Relaxed surfaces of Pb3O4 (P42/mbc)

Miller indices refer to the conventional cell with roughly a = 8.8 Å, c = 6.6 Å. A slab's termination, or an adsorbate's site, needn't be the most stable one. Unless it was free, the lattice is the bulk crystal's, which may come from another functional.

A (110) slab (32 O and 24 Pb atoms), relaxed in r2SCAN:
56
Lattice="6.627 0 0 0 12.5973 0 0 0 26.7809" pbc="T T F"
Pb 3.314 8.053 7.757
Pb 0 10.843 7.757
O 1.657 9.448 8.231
O 4.97 9.448 8.231
O 3.314 2.699 8.728
O 0 3.6 8.728
Pb 3.314 0.236 8.96
Pb 0 6.062 8.96
Pb 1.657 3.149 10.018
Pb 4.97 3.149 10.018
O 3.314 7.976 10.017
O 0 10.92 10.017
O 1.645 0.985 10.199
O 4.982 0.985 10.199
O 1.669 5.314 10.199
O 4.958 5.314 10.199
Pb 1.657 9.448 10.434
Pb 4.97 9.448 10.434
O 0 8.053 10.59
O 3.314 10.843 10.59
Pb 0 0.324 11.497
O 0 2.845 11.545
O 3.314 3.453 11.545
Pb 3.314 5.975 11.497
O 1.657 9.448 12.567
O 4.97 9.448 12.567
Pb 3.314 1.963 13.291
Pb 0 4.335 13.291
Pb 0 8.262 13.489
Pb 3.314 10.634 13.489
O 1.657 3.149 14.214
O 4.97 3.149 14.214
O 3.314 9.144 15.236
O 0 9.752 15.236
Pb 3.314 6.622 15.284
Pb 0 12.273 15.284
O 3.314 1.755 16.191
O 0 4.544 16.191
Pb 1.657 3.149 16.347
Pb 4.97 3.149 16.347
O 1.669 7.283 16.582
O 4.958 7.283 16.582
O 1.645 11.612 16.582
O 4.982 11.612 16.582
O 0 1.678 16.764
O 3.314 4.621 16.764
Pb 1.657 9.448 16.763
Pb 4.97 9.448 16.763
Pb 0 6.535 17.821
Pb 3.314 12.361 17.821
O 0 8.998 18.053
O 3.314 9.898 18.053
O 1.657 3.149 18.55
O 4.97 3.149 18.55
Pb 0 1.754 19.024
Pb 3.314 4.544 19.024

A (100) slab (32 O and 24 Pb atoms), relaxed in r2SCAN:
56
Lattice="6.627 0 0 0 8.9076 0 0 0 33.7645" pbc="T T F"
Pb 3.314 3.677 7.382
O 1.667 2.966 8.678
O 4.96 2.966 8.678
O 3.314 5.232 8.97
Pb 0 1.636 9.235
O 0 5.683 9.578
Pb 1.664 4.517 10.233
Pb 4.963 4.517 10.233
O 0 3.105 10.971
O 3.314 3.587 11.383
Pb 0 7.361 11.478
Pb 3.314 1.264 11.631
O 1.646 5.909 11.86
O 4.981 5.909 11.86
O 1.664 1.474 13.104
O 4.963 1.474 13.104
Pb 3.314 5.715 13.303
Pb 0 2.922 13.368
O 3.314 8.021 13.485
O 0 7.677 13.86
Pb 1.656 8.879 14.654
Pb 4.971 8.879 14.654
O 0 1.211 15.458
O 3.314 0.824 15.839
Pb 0 5.91 15.957
Pb 3.314 3.135 16.105
O 1.654 7.374 16.199
O 4.973 7.374 16.199
O 1.654 2.92 17.566
O 4.973 2.92 17.566
Pb 3.314 7.589 17.66
Pb 0 1.457 17.807
O 3.314 5.278 17.926
O 0 5.665 18.307
Pb 1.656 4.425 19.111
Pb 4.971 4.425 19.111
O 0 3.223 19.905
O 3.314 3.567 20.279
Pb 0 7.376 20.397
Pb 3.314 1.261 20.461
O 1.664 5.928 20.661
O 4.963 5.928 20.661
O 1.646 1.455 21.904
O 4.981 1.455 21.904
Pb 3.314 5.718 22.133
Pb 0 2.908 22.287
O 3.314 8.041 22.382
O 0 7.559 22.793
Pb 1.664 0.064 23.531
Pb 4.963 0.064 23.531
O 0 1.229 24.187
Pb 0 6.089 24.529
O 3.314 0.778 24.794
O 1.667 7.42 25.086
O 4.96 7.42 25.086
Pb 3.314 8.131 26.383
